Relaxed surfaces of Mg2GeSiN4 (Pmn21)

Miller indices refer to the conventional cell with roughly a = 6.2 Å, b = 5.8 Å, c = 5.1 Å. A slab's termination, or an adsorbate's site, needn't be the most stable one. Unless it was free, the lattice is the bulk crystal's, which may come from another functional.

A (031) slab (12 Ge, 24 Mg, 48 N and 12 Si atoms), relaxed in r2SCAN with the first 40 atoms held:
96
Lattice="6.1372 0 0 0 16.2786 0 0 0 26.8081" pbc="T T F"
N 3.069 4.77 11.239
N 0 4.91 11.192
N 1.599 2.344 11.383
N 4.538 2.344 11.383
Si 0 10.878 11.719
Mg 1.536 13.558 11.661
Mg 4.601 13.558 11.661
Ge 3.069 10.863 11.752
N 0 12.467 12.421
Mg 1.532 5.095 12.528
Mg 4.605 5.095 12.528
Ge 0 7.881 12.471
Si 3.069 7.87 12.505
N 3.069 12.542 12.548
N 1.47 15.492 12.5
N 4.667 15.492 12.5
N 3.069 9.53 13.019
N 0 9.671 12.972
N 1.599 7.105 13.163
N 4.538 7.105 13.163
Mg 1.536 2.04 13.441
Mg 4.601 2.04 13.441
Si 0 15.638 13.499
Ge 3.069 15.624 13.532
N 0 0.949 14.201
N 3.069 1.024 14.328
N 1.47 3.974 14.28
N 4.667 3.974 14.28
Mg 1.532 9.855 14.308
Mg 4.605 9.855 14.308
Ge 0 12.642 14.251
Si 3.069 12.631 14.286
N 3.069 14.291 14.799
N 0 14.431 14.752
N 1.599 11.865 14.943
N 4.538 11.865 14.943
Mg 1.536 6.801 15.221
Mg 4.601 6.801 15.221
Si 0 4.12 15.279
Ge 3.069 4.106 15.312
N 1.472 1.627 7.161
N 4.665 1.627 7.161
Si 0 1.542 8.013
Ge 3.069 1.506 7.99
Mg 1.53 4.01 8.17
Mg 4.608 4.01 8.17
N 0 3.018 8.94
N 1.474 5.939 8.923
N 4.664 5.939 8.923
N 3.069 3.089 9.027
Ge 0 14.759 9.167
N 0 0.246 9.318
Si 3.069 14.752 9.276
N 3.069 0.116 9.371
N 1.589 13.959 9.553
N 4.548 13.959 9.553
Si 0 6.093 9.863
Ge 3.069 6.074 9.886
Mg 1.53 8.822 10.062
Mg 4.607 8.822 10.062
N 0 7.69 10.631
Mg 1.536 0.45 10.699
Mg 4.601 0.45 10.699
Si 3.069 3.142 10.729
Ge 0 3.158 10.727
N 3.069 7.762 10.762
N 1.476 10.699 10.795
N 4.661 10.699 10.795
N 0 5.715 16.017
N 1.457 8.742 15.991
N 4.68 8.742 15.991
Mg 1.541 14.805 15.982
Mg 4.596 14.805 15.982
Ge 0 1.106 16.07
Si 3.069 1.097 16.102
N 3.069 5.817 16.15
N 0 2.904 16.538
N 3.069 2.771 16.586
N 1.594 0.369 16.73
N 4.543 0.369 16.73
Ge 3.069 8.715 16.939
Si 0 8.801 16.971
Mg 1.546 11.17 16.995
Mg 4.591 11.17 16.995
Mg 1.541 3.253 17.752
Mg 4.597 3.253 17.752
Ge 0 5.857 17.935
N 0 10.267 17.928
Si 3.069 5.855 17.965
N 3.069 10.274 18.015
N 0 7.709 18.308
N 3.069 7.591 18.395
N 1.596 5.092 18.514
N 4.541 5.092 18.514
Mg 1.547 8.915 18.98
Mg 4.59 8.915 18.98

A (221) slab (12 Ge, 24 Mg, 48 N and 12 Si atoms), relaxed in r2SCAN with the first 39 atoms held:
96
Lattice="8.3767 0 0 3.8804 10.9898 0 0 0 27.0767" pbc="T T F"
Ge 4.773 0.281 11.312
Si 2.549 5.788 11.288
N 4.228 5.204 11.429
Ge 1.356 2.947 11.509
Si 7.46 8.434 11.535
N 10.451 10.665 11.51
N 10.858 7.364 12.015
N 4.666 1.95 12.122
N 9.84 4.704 12.106
N 7.528 10.066 12.126
Mg 7.909 5.363 12.19
Mg 5.658 10.858 12.187
Mg 6.596 2.477 12.526
Mg 4.351 7.971 12.528
N 7.935 7.357 12.874
N 1.901 1.829 12.955
Ge 4.773 4.982 13.243
Si 10.926 10.489 13.219
N 6.571 4.376 13.442
Ge 9.733 7.648 13.441
N 4.228 9.905 13.36
Si 3.579 2.145 13.466
N 6.977 1.076 13.947
N 9.84 9.405 14.038
N 3.648 3.778 14.058
Mg 1.778 4.57 14.119
N 4.666 6.651 14.054
Mg 7.909 10.064 14.121
Mg 8.847 1.682 14.46
Mg 6.596 7.178 14.458
N 4.054 1.068 14.806
N 10.277 6.53 14.887
Si 7.046 4.2 15.151
Ge 4.773 9.683 15.175
N 8.724 3.616 15.292
Ge 5.852 1.36 15.373
Si 3.579 6.846 15.398
N 6.571 9.078 15.373
N 6.977 5.777 15.879
N 9.568 9.986 7.423
N 2.291 1.546 7.731
Ge 8.928 1.897 7.76
Si 11.079 10.1 7.978
N 7.59 0.775 8.113
Mg 5.549 1.376 8.206
N 8.54 3.574 8.212
Mg 8.07 9.618 8.584
Mg 2.077 4.013 8.655
N 3.562 9.083 9.025
N 5.794 3.209 9.141
Si 2.617 1.172 9.4
N 4.21 0.477 9.55
Si 7.359 3.672 9.497
Ge 5.329 9.363 9.51
N 2.1 5.885 9.585
Ge 8.788 6.479 9.687
N 7.407 5.406 10.047
N 2.53 2.736 10.147
N 8.524 8.218 10.123
N 1.451 0.13 10.196
Mg 5.539 6.19 10.214
Mg 7.867 0.742 10.266
Mg 10.526 8.758 10.507
Mg 4.42 3.263 10.569
N 7.96 2.724 10.954
N 5.79 8.127 10.99
N 0.804 0.363 15.996
N 5.99 3.122 16
Mg 4.046 3.673 16.046
N 3.674 8.455 16.021
Mg 10.159 9.258 16.055
Mg 2.77 0.858 16.432
Mg 8.874 6.456 16.723
N 6.408 0.283 16.808
N 4.019 5.749 16.759
Ge 9.282 3.378 17.056
Ge 5.752 6.259 17.062
Si 7.129 8.866 17.116
N 8.751 8.463 17.186
Si 8.07 0.557 17.336
N 2.705 2.773 17.297
N 6.005 7.745 17.933
N 6.918 10.39 17.95
N 8.243 2.168 17.994
Mg 6.285 2.526 17.957
Mg 4.184 8.565 17.964
N 9.186 4.902 18.076
Mg 2.796 5.098 18.288
Mg 8.904 10.802 18.337
N 3.933 10.405 18.615
N 4.832 1.747 18.968
Ge 5.595 10.986 19.038
Si 3.316 2.419 19.073
Mg 9.307 3.208 19.676
N 2.946 3.923 19.826
N 2.06 1.471 19.881

A (010) slab with CO added as an adsorbate (1 C, 8 Ge, 16 Mg, 32 N, 1 O and 8 Si atoms), relaxed in r2SCAN with the first 32 atoms held:
66
Lattice="5.0825 6.1372 0 -5.0825 6.1372 0 0 0 23.7974" pbc="T T F"
N -0.445 1.474 6.017
N -0.445 4.663 6.017
N -0.445 7.611 6.017
N -0.445 10.8 6.017
Mg -2.463 4.611 6.084
Mg 2.619 4.611 6.084
Mg -2.463 7.664 6.084
Mg 2.619 7.664 6.084
Ge 0.019 3.069 6.887
Si -5.059 6.137 6.858
Si 0.024 6.137 6.858
Ge 0.019 9.206 6.887
N -3.312 6.137 7.016
N 1.77 6.137 7.016
N 1.884 3.069 7.104
N 1.884 9.206 7.104
N -0.654 6.137 8.495
N 4.428 6.137 8.495
N -0.77 3.069 8.586
N -0.77 9.206 8.586
Si -2.494 3.069 8.714
Ge -2.497 6.137 8.688
Ge 2.585 6.137 8.688
Si -2.494 9.206 8.714
N -2.996 4.537 9.586
N 2.087 4.537 9.586
N -2.996 7.737 9.586
N 2.087 7.737 9.586
Mg -0.016 1.534 9.669
Mg -0.016 4.603 9.669
Mg -0.016 7.671 9.669
Mg -0.016 10.74 9.669
Mg -2.557 4.594 11.611
Mg 2.53 4.61 11.615
Mg -2.546 7.673 11.61
Mg 2.528 7.671 11.624
N -0.456 1.47 11.723
N -0.456 4.666 11.725
N -0.45 7.605 11.713
N -0.451 10.806 11.727
Ge 0.024 3.063 12.639
Si -5.051 6.142 12.608
Si 0.059 6.142 12.593
Ge 0.059 9.196 12.627
N -3.314 6.143 12.683
N 1.781 6.137 12.701
N 1.88 3.064 12.769
N 1.901 9.205 12.795
N -0.643 6.141 14.2
N 4.422 6.159 14.226
N -0.777 3.055 14.321
Si 2.59 3.156 14.344
Ge -2.488 6.044 14.316
N -0.765 9.205 14.285
Ge 2.54 6.168 14.412
Si 2.546 9.184 14.445
N -3.037 7.74 15.143
N 2.085 4.548 15.243
N -3.005 4.539 15.255
Mg 0.062 4.598 15.264
N 2.035 7.735 15.282
Mg 0.055 10.736 15.257
Mg -0.006 1.54 15.392
Mg -0.056 7.675 15.44
C -2.806 7.676 16.575
O -1.592 7.601 16.897

A (010) slab with CO added as an adsorbate (1 C, 8 Ge, 16 Mg, 32 N, 1 O and 8 Si atoms), relaxed in r2SCAN with the first 32 atoms held:
66
Lattice="5.0825 6.1372 0 -5.0825 6.1372 0 0 0 23.7974" pbc="T T F"
N -0.445 1.474 6.017
N -0.445 4.663 6.017
N -0.445 7.611 6.017
N -0.445 10.8 6.017
Mg -2.463 4.611 6.084
Mg 2.619 4.611 6.084
Mg -2.463 7.664 6.084
Mg 2.619 7.664 6.084
Ge 0.019 3.069 6.887
Si -5.059 6.137 6.858
Si 0.024 6.137 6.858
Ge 0.019 9.206 6.887
N -3.312 6.137 7.016
N 1.77 6.137 7.016
N 1.884 3.069 7.104
N 1.884 9.206 7.104
N -0.654 6.137 8.495
N 4.428 6.137 8.495
N -0.77 3.069 8.586
N -0.77 9.206 8.586
Si -2.494 3.069 8.714
Ge -2.497 6.137 8.688
Ge 2.585 6.137 8.688
Si -2.494 9.206 8.714
N -2.996 4.537 9.586
N 2.087 4.537 9.586
N -2.996 7.737 9.586
N 2.087 7.737 9.586
Mg -0.016 1.534 9.669
Mg -0.016 4.603 9.669
Mg -0.016 7.671 9.669
Mg -0.016 10.74 9.669
Mg -2.553 4.602 11.624
Mg 2.523 4.602 11.629
Mg -2.559 7.672 11.626
Mg 2.528 7.671 11.627
N -0.452 1.472 11.714
N -0.453 4.668 11.71
N -0.455 7.602 11.713
N -0.456 10.805 11.713
Ge 0.043 3.076 12.62
Si -5.038 6.139 12.584
Si 0.047 6.131 12.591
Ge 0.04 9.203 12.609
N -3.312 6.133 12.708
N 1.771 6.139 12.71
N 1.887 3.066 12.804
N 1.885 9.21 12.8
N -0.657 6.122 14.197
N 4.422 6.142 14.193
N -0.773 3.081 14.287
N -0.772 9.197 14.28
Si -2.516 3.056 14.425
Ge -2.517 6.147 14.394
Ge 2.555 6.131 14.41
Si -2.52 9.208 14.439
Mg 0.075 1.549 15.214
Mg 0.073 7.669 15.216
Mg 0.042 10.732 15.221
N -3.005 4.54 15.277
N 2.103 4.541 15.28
Mg 0.059 4.597 15.318
N -2.986 7.727 15.28
N 2.094 7.733 15.278
C -1.434 4.631 17.072
O -2.009 4.624 18.054

A (010) slab with CO added as an adsorbate (1 C, 8 Ge, 16 Mg, 32 N, 1 O and 8 Si atoms), relaxed in r2SCAN with the first 32 atoms held:
66
Lattice="5.0825 6.1372 0 -5.0825 6.1372 0 0 0 23.7974" pbc="T T F"
N -0.445 1.474 6.017
N -0.445 4.663 6.017
N -0.445 7.611 6.017
N -0.445 10.8 6.017
Mg -2.463 4.611 6.084
Mg 2.619 4.611 6.084
Mg -2.463 7.664 6.084
Mg 2.619 7.664 6.084
Ge 0.019 3.069 6.887
Si -5.059 6.137 6.858
Si 0.024 6.137 6.858
Ge 0.019 9.206 6.887
N -3.312 6.137 7.016
N 1.77 6.137 7.016
N 1.884 3.069 7.104
N 1.884 9.206 7.104
N -0.654 6.137 8.495
N 4.428 6.137 8.495
N -0.77 3.069 8.586
N -0.77 9.206 8.586
Si -2.494 3.069 8.714
Ge -2.497 6.137 8.688
Ge 2.585 6.137 8.688
Si -2.494 9.206 8.714
N -2.996 4.537 9.586
N 2.087 4.537 9.586
N -2.996 7.737 9.586
N 2.087 7.737 9.586
Mg -0.016 1.534 9.669
Mg -0.016 4.603 9.669
Mg -0.016 7.671 9.669
Mg -0.016 10.74 9.669
Mg -2.553 4.6 11.624
Mg 2.524 4.601 11.618
Mg -2.557 7.669 11.624
Mg 2.536 7.672 11.617
N -0.45 1.467 11.706
N -0.449 4.669 11.719
N -0.457 7.606 11.72
N -0.455 10.804 11.716
Ge 0.057 3.057 12.62
Si -5.027 6.142 12.588
Si 0.034 6.138 12.598
Ge 0.023 9.206 12.626
N -3.304 6.132 12.7
N 1.767 6.149 12.702
N 1.899 3.069 12.794
N 1.874 9.188 12.796
N -0.661 6.146 14.214
N 4.436 6.147 14.187
N -0.766 3.063 14.271
Ge 2.591 6.07 14.348
N -0.777 9.207 14.308
Si -2.494 3.134 14.378
Ge -2.543 6.164 14.411
Si -2.537 9.191 14.443
Mg 0.054 4.584 15.248
N -2.992 4.548 15.256
N 2.079 4.543 15.263
N -3.031 7.735 15.276
Mg 0.022 7.68 15.292
N 2.116 7.738 15.277
Mg 0.064 10.751 15.253
Mg -0.038 1.54 15.436
C 3.033 7.662 16.588
O 2.411 7.624 17.611

A (010) slab (8 Ge, 16 Mg, 32 N and 8 Si atoms), relaxed in HSE06+D4 with the first 32 atoms held:
64
Lattice="5.0825 6.1372 0 -5.0825 6.1372 0 0 0 23.7974" pbc="T T F"
N -0.445 1.474 6.017
N -0.445 4.663 6.017
N -0.445 7.611 6.017
N -0.445 10.8 6.017
Mg -2.463 4.611 6.084
Mg 2.619 4.611 6.084
Mg -2.463 7.664 6.084
Mg 2.619 7.664 6.084
Ge 0.019 3.069 6.887
Si -5.059 6.137 6.858
Si 0.024 6.137 6.858
Ge 0.019 9.206 6.887
N -3.312 6.137 7.016
N 1.77 6.137 7.016
N 1.884 3.069 7.104
N 1.884 9.206 7.104
N -0.654 6.137 8.495
N 4.428 6.137 8.495
N -0.77 3.069 8.586
N -0.77 9.206 8.586
Si -2.494 3.069 8.714
Ge -2.497 6.137 8.688
Ge 2.585 6.137 8.688
Si -2.494 9.206 8.714
N -2.996 4.537 9.586
N 2.087 4.537 9.586
N -2.996 7.737 9.586
N 2.087 7.737 9.586
Mg -0.016 1.534 9.669
Mg -0.016 4.603 9.669
Mg -0.016 7.671 9.669
Mg -0.016 10.74 9.669
Mg -2.552 4.603 11.606
Mg 2.53 4.603 11.606
Mg -2.552 7.671 11.606
Mg 2.53 7.671 11.606
N -0.459 1.47 11.688
N -0.459 4.667 11.688
N -0.459 7.607 11.688
N -0.459 10.804 11.688
Si -5.037 6.137 12.547
Si 0.045 6.137 12.547
Ge 0.042 3.069 12.57
Ge 0.042 9.206 12.57
N -3.315 6.137 12.669
N 1.767 6.137 12.669
N 1.88 3.069 12.756
N 1.88 9.206 12.756
N -0.776 3.069 14.233
N -0.664 6.137 14.151
N 4.418 6.137 14.151
N -0.776 9.206 14.233
Si -2.522 3.069 14.386
Ge -2.525 6.137 14.359
Ge 2.557 6.137 14.359
Si -2.522 9.206 14.386
Mg 0.081 1.544 15.147
Mg 0.081 4.593 15.147
Mg 0.081 7.681 15.147
Mg 0.081 10.731 15.147
N -2.992 4.544 15.218
N 2.09 4.544 15.218
N -2.992 7.73 15.218
N 2.09 7.73 15.218

A (010) slab with CO added as an adsorbate (1 C, 8 Ge, 16 Mg, 32 N, 1 O and 8 Si atoms), relaxed in HSE06+D4 with the first 32 atoms held:
66
Lattice="5.0825 6.1372 0 -5.0825 6.1372 0 0 0 23.7974" pbc="T T F"
N -0.445 1.474 6.017
N -0.445 4.663 6.017
N -0.445 7.611 6.017
N -0.445 10.8 6.017
Mg -2.463 4.611 6.084
Mg 2.619 4.611 6.084
Mg -2.463 7.664 6.084
Mg 2.619 7.664 6.084
Ge 0.019 3.069 6.887
Si -5.059 6.137 6.858
Si 0.024 6.137 6.858
Ge 0.019 9.206 6.887
N -3.312 6.137 7.016
N 1.77 6.137 7.016
N 1.884 3.069 7.104
N 1.884 9.206 7.104
N -0.654 6.137 8.495
N 4.428 6.137 8.495
N -0.77 3.069 8.586
N -0.77 9.206 8.586
Si -2.494 3.069 8.714
Ge -2.497 6.137 8.688
Ge 2.585 6.137 8.688
Si -2.494 9.206 8.714
N -2.996 4.537 9.586
N 2.087 4.537 9.586
N -2.996 7.737 9.586
N 2.087 7.737 9.586
Mg -0.016 1.534 9.669
Mg -0.016 4.603 9.669
Mg -0.016 7.671 9.669
Mg -0.016 10.74 9.669
Mg -2.552 4.594 11.59
Mg 2.534 4.61 11.594
Mg -2.542 7.672 11.59
Mg 2.533 7.67 11.603
N -0.46 1.471 11.701
N -0.459 4.664 11.704
N -0.453 7.607 11.692
N -0.455 10.804 11.706
Ge 0.023 3.062 12.602
Si -5.052 6.142 12.573
N -3.318 6.142 12.643
Si 0.057 6.141 12.558
Ge 0.058 9.196 12.589
N 1.874 3.063 12.726
N 1.778 6.137 12.661
N 1.896 9.205 12.75
N -0.649 6.14 14.158
N 4.417 6.158 14.185
N -0.768 9.207 14.238
N -0.78 3.054 14.277
Si 2.588 3.157 14.294
Ge -2.489 6.045 14.269
Ge 2.538 6.169 14.363
Si 2.542 9.184 14.394
N -3.033 7.738 15.085
N -3.009 4.54 15.195
N 2.08 4.55 15.184
Mg 0.066 4.597 15.2
N 2.027 7.734 15.221
Mg 0.06 10.734 15.193
Mg 0.004 1.541 15.325
Mg -0.058 7.677 15.379
C -2.805 7.675 16.511
O -1.595 7.604 16.828

A (010) slab with CO added as an adsorbate (1 C, 8 Ge, 16 Mg, 32 N, 1 O and 8 Si atoms), relaxed in HSE06+D4 with the first 32 atoms held:
66
Lattice="5.0825 6.1372 0 -5.0825 6.1372 0 0 0 23.7974" pbc="T T F"
N -0.445 1.474 6.017
N -0.445 4.663 6.017
N -0.445 7.611 6.017
N -0.445 10.8 6.017
Mg -2.463 4.611 6.084
Mg 2.619 4.611 6.084
Mg -2.463 7.664 6.084
Mg 2.619 7.664 6.084
Ge 0.019 3.069 6.887
Si -5.059 6.137 6.858
Si 0.024 6.137 6.858
Ge 0.019 9.206 6.887
N -3.312 6.137 7.016
N 1.77 6.137 7.016
N 1.884 3.069 7.104
N 1.884 9.206 7.104
N -0.654 6.137 8.495
N 4.428 6.137 8.495
N -0.77 3.069 8.586
N -0.77 9.206 8.586
Si -2.494 3.069 8.714
Ge -2.497 6.137 8.688
Ge 2.585 6.137 8.688
Si -2.494 9.206 8.714
N -2.996 4.537 9.586
N 2.087 4.537 9.586
N -2.996 7.737 9.586
N 2.087 7.737 9.586
Mg -0.016 1.534 9.669
Mg -0.016 4.603 9.669
Mg -0.016 7.671 9.669
Mg -0.016 10.74 9.669
Mg -2.55 4.6 11.602
Mg 2.528 4.602 11.594
Mg -2.553 7.67 11.601
Mg 2.541 7.672 11.594
N -0.454 1.47 11.684
N -0.454 4.668 11.697
N -0.463 7.609 11.698
N -0.46 10.802 11.694
Ge 0.058 3.058 12.581
Si -5.027 6.143 12.552
Si 0.03 6.139 12.563
Ge 0.019 9.206 12.589
N 1.895 3.071 12.747
N -3.305 6.133 12.657
N 1.762 6.152 12.658
N 1.867 9.187 12.751
N 4.433 6.145 14.143
N -0.768 3.07 14.221
N -0.663 6.15 14.177
Si -2.491 3.144 14.319
Ge 2.595 6.062 14.289
N -0.779 9.205 14.266
Ge -2.546 6.168 14.361
Si -2.541 9.189 14.392
N 2.077 4.544 15.197
N -2.998 4.552 15.19
Mg 0.062 4.585 15.183
N -3.046 7.736 15.214
Mg 0.036 7.683 15.234
N 2.126 7.735 15.207
Mg 0.069 10.749 15.19
Mg -0.052 1.542 15.381
C 2.981 7.669 16.474
O 2.354 7.629 17.499

A (010) slab (4 Ge, 8 Mg, 16 N and 4 Si atoms), relaxed in r2SCAN+rVV10:
32
Lattice="5.0732 0 0 0 6.1272 0 0 0 23.7864" pbc="T T F"
Mg 2.61 1.524 7.324
N 4.628 1.472 7.263
Mg 2.61 4.603 7.324
N 4.628 4.655 7.263
Si 0.023 0 8.106
Ge 0.018 3.064 8.136
N 1.768 0 8.263
N 1.881 3.064 8.351
N 4.423 0 9.742
N 4.308 3.064 9.835
Ge 2.582 0 9.934
Si 2.585 3.064 9.96
N 2.083 1.597 10.833
N 2.083 4.53 10.833
Mg 5.059 1.531 10.917
Mg 5.059 4.596 10.917
Mg 2.523 1.532 12.87
Mg 2.523 4.595 12.87
N 4.62 1.467 12.953
N 4.62 4.66 12.953
Si 0.049 0 13.826
Ge 0.045 3.064 13.852
N 1.771 0 13.952
N 1.886 3.064 14.044
N 4.418 0 15.435
N 4.305 3.064 15.523
Ge 2.555 0 15.65
Si 2.559 3.064 15.681
Mg 0.073 1.539 16.463
N 2.092 1.591 16.523
N 2.092 4.536 16.523
Mg 0.073 4.588 16.463

A (110) slab (6 Ge, 12 Mg, 24 N and 6 Si atoms), relaxed in r2SCAN+rVV10:
48
Lattice="5.0732 0 0 0 8.3638 0 0 0 26.0042" pbc="T T F"
N 1.853 8.189 7.232
Mg 2.591 6.343 7.497
Ge 0.132 7.924 7.494
N 4.618 6.206 7.599
Mg 0.039 2.793 8.125
N 4.282 0.91 8.224
N 2.014 2.583 8.223
Si 2.512 0.999 8.389
Si 0.053 5.761 9.257
N 1.787 5.865 9.279
Mg 2.52 3.98 9.532
N 4.611 4.13 9.614
N 2.119 0.392 10.067
Mg 5.07 0.515 10.199
N 4.455 6.922 10.372
Ge 2.591 6.998 10.505
Ge 0.051 3.596 11.361
N 1.895 3.711 11.469
Mg 2.524 1.769 11.577
N 4.633 1.802 11.733
N 2.107 6.465 12.263
Mg 0.008 6.596 12.298
N 4.323 4.732 12.561
Si 2.589 4.793 12.625
Si 0.052 1.326 13.379
N 1.787 1.387 13.443
Mg 2.545 7.887 13.706
N 4.644 8.019 13.741
N 2.097 4.317 14.271
Mg 5.061 4.35 14.427
N 4.432 2.409 14.536
Ge 2.587 2.524 14.644
Ge 0.054 7.486 15.499
N 1.919 7.562 15.632
Mg 2.533 5.604 15.806
N 4.656 5.728 15.938
N 2.074 1.989 16.39
Mg 5.057 2.139 16.472
N 4.324 0.254 16.726
Si 2.59 0.359 16.747
Si 5.049 5.12 17.615
N 4.551 3.537 17.781
N 1.746 5.209 17.78
Mg 2.576 3.327 17.879
N 2.081 8.278 18.405
Ge 2.668 6.559 18.51
Mg 0.054 8.14 18.508
N 4.39 6.294 18.772

A (210) slab (8 Ge, 16 Mg, 32 N and 8 Si atoms), relaxed in r2SCAN+rVV10:
64
Lattice="5.0732 0 0 0 12.9299 0 0 0 23.5385" pbc="T T F"
Mg 0.058 12.887 7.236
Mg 0.056 6.453 7.276
N 1.741 9.78 7.302
N 2.048 12.82 7.279
N 1.861 3.402 7.377
N 2.012 6.302 7.454
Ge 0.146 3.26 7.688
Si 0.149 9.701 7.689
N 4.281 4.742 7.995
N 4.384 11.122 7.963
Ge 2.507 11.296 8.047
Mg 2.534 1.614 8.086
Si 2.512 4.861 8.106
Mg 2.52 8.087 8.087
N 4.597 8.217 8.225
N 4.608 1.66 8.318
N 2.12 4.8 9.885
Si 0.073 1.718 10.046
N 1.797 1.816 10.029
Mg 0.01 4.948 9.976
N 2.098 11.222 9.972
Mg 5.071 11.417 9.972
Ge 0.068 8.217 10.092
N 1.905 8.372 10.079
N 4.46 3.15 10.747
Mg 2.538 0.114 10.838
Ge 2.597 3.263 10.815
Mg 2.534 6.58 10.824
N 4.334 9.703 10.8
Si 2.588 9.779 10.822
N 4.64 0.266 10.881
N 4.635 6.663 10.994
N 2.099 9.829 12.545
Ge 0.061 0.298 12.723
N 2.103 3.296 12.658
Mg 0.001 3.447 12.7
Si 0.051 6.712 12.716
N 1.797 6.788 12.738
Mg 5.071 9.911 12.715
N 1.924 0.411 12.792
Ge 2.604 8.274 13.446
N 4.334 1.746 13.51
Si 2.61 1.843 13.493
N 4.442 8.12 13.46
Mg 2.535 5.074 13.566
N 4.635 5.269 13.566
Mg 2.546 11.543 13.562
N 4.657 11.692 13.653
N 2.072 1.901 15.221
N 2.06 8.275 15.314
Si 5.048 11.63 15.432
Mg 5.071 1.948 15.453
Ge 5.044 5.196 15.491
Mg 5.057 8.404 15.452
N 1.745 11.749 15.544
N 1.848 5.369 15.576
Si 2.685 6.791 15.85
Ge 2.683 0.302 15.851
N 4.548 10.189 16.084
N 4.398 0.16 16.162
N 4.277 6.711 16.236
Mg 2.594 3.605 16.303
N 4.585 3.672 16.26
Mg 2.593 10.038 16.263

A (120) slab (8 Ge, 16 Mg, 32 N and 8 Si atoms), relaxed in r2SCAN+rVV10:
64
Lattice="5.0732 0 0 0 13.5122 0 0 0 25.4884" pbc="T T F"
Mg 2.613 13.059 7.242
N 4.623 12.85 7.281
N 1.843 1.349 7.556
Ge 0.127 0.994 7.736
N 4.648 10.193 8.529
Mg 2.63 10.184 8.585
Si 0.057 11.854 8.681
N 1.804 11.981 8.742
N 4.274 2.054 8.84
Si 2.505 2.093 9.021
N 1.997 3.643 9.346
Mg 0.024 3.891 9.298
N 4.629 7.304 9.845
Mg 2.593 7.334 9.873
Ge 0.036 9.112 9.991
N 4.467 12.638 10.119
N 1.902 9.206 10.161
Ge 2.604 12.685 10.289
N 2.115 0.972 10.422
Mg 5.062 1.05 10.588
Mg 2.499 4.55 11.032
N 4.585 4.689 11.112
Si 0.017 6.38 11.274
N 1.75 6.409 11.401
N 4.329 9.86 11.517
Si 2.599 9.896 11.625
N 2.112 11.605 11.782
Mg 0.003 11.72 11.86
Mg 2.513 1.808 12.303
N 4.622 1.789 12.451
Ge 0.028 3.639 12.591
N 4.404 7.053 12.721
N 1.867 3.681 12.767
Ge 2.565 7.095 12.897
N 2.086 8.945 13.037
Mg 5.05 8.925 13.185
Mg 2.54 12.526 13.629
N 4.648 12.641 13.706
Si 0.063 0.838 13.863
N 1.792 0.874 13.971
N 4.287 4.325 14.088
Si 2.554 4.354 14.214
N 2.049 6.045 14.376
Mg 5.035 6.184 14.456
Mg 2.525 9.684 14.901
N 4.652 9.762 15.066
Ge 0.067 11.561 15.199
N 4.439 1.528 15.327
N 1.931 11.608 15.369
Ge 2.572 1.622 15.497
Mg 0.056 3.4 15.616
N 2.093 3.43 15.643
N 4.533 7.091 16.142
Mg 2.561 6.843 16.19
Si 5.042 8.64 16.468
N 1.737 8.68 16.648
N 4.34 12.265 16.747
Si 2.594 12.392 16.808
Mg 0.093 0.549 16.903
N 2.111 0.541 16.96
Ge 2.664 9.739 17.752
N 4.38 9.384 17.932
Mg 0.076 11.187 18.246
N 2.087 11.396 18.208

A (010) slab (6 Ge, 12 Mg, 24 N and 6 Si atoms), relaxed in r2SCAN+rVV10 with the first 20 atoms held:
48
Lattice="5.0732 0 0 0 6.1272 0 0 0 29.4794" pbc="T T F"
Mg 5.07 1.53 10.933
Mg 5.07 4.597 10.933
Mg 2.533 1.534 12.853
Mg 2.533 4.593 12.853
N 4.633 1.468 12.962
N 4.633 4.659 12.962
Si 0.047 0 13.845
N 1.78 0 13.945
Ge 0.045 3.064 13.881
N 1.895 3.064 14.038
N 4.432 0 15.441
N 4.317 3.064 15.534
Ge 2.582 0 15.598
Si 2.584 3.064 15.634
N 2.097 1.596 16.518
N 2.097 4.531 16.518
Mg 5.07 1.53 16.626
Mg 5.07 4.597 16.626
Mg 2.533 1.534 18.546
Mg 2.533 4.593 18.546
Mg 2.62 1.524 7.324
N 4.639 1.472 7.271
Mg 2.62 4.603 7.324
N 4.639 4.655 7.271
Si 0.034 0 8.112
Ge 0.029 3.064 8.144
N 1.78 0 8.264
N 1.893 3.064 8.352
N 4.436 0 9.75
N 4.321 3.064 9.843
Ge 2.595 0 9.932
Si 2.598 3.064 9.959
N 2.093 1.597 10.83
N 2.093 4.531 10.83
N 4.63 1.467 18.649
N 4.63 4.66 18.649
Si 0.062 0 19.52
Ge 0.058 3.064 19.547
N 1.784 0 19.636
N 1.899 3.064 19.729
N 4.43 0 21.127
N 4.317 3.064 21.215
Ge 2.566 0 21.336
Si 2.571 3.064 21.367
Mg 0.083 1.539 22.155
N 2.102 1.591 22.209
N 2.102 4.536 22.209
Mg 0.083 4.588 22.155
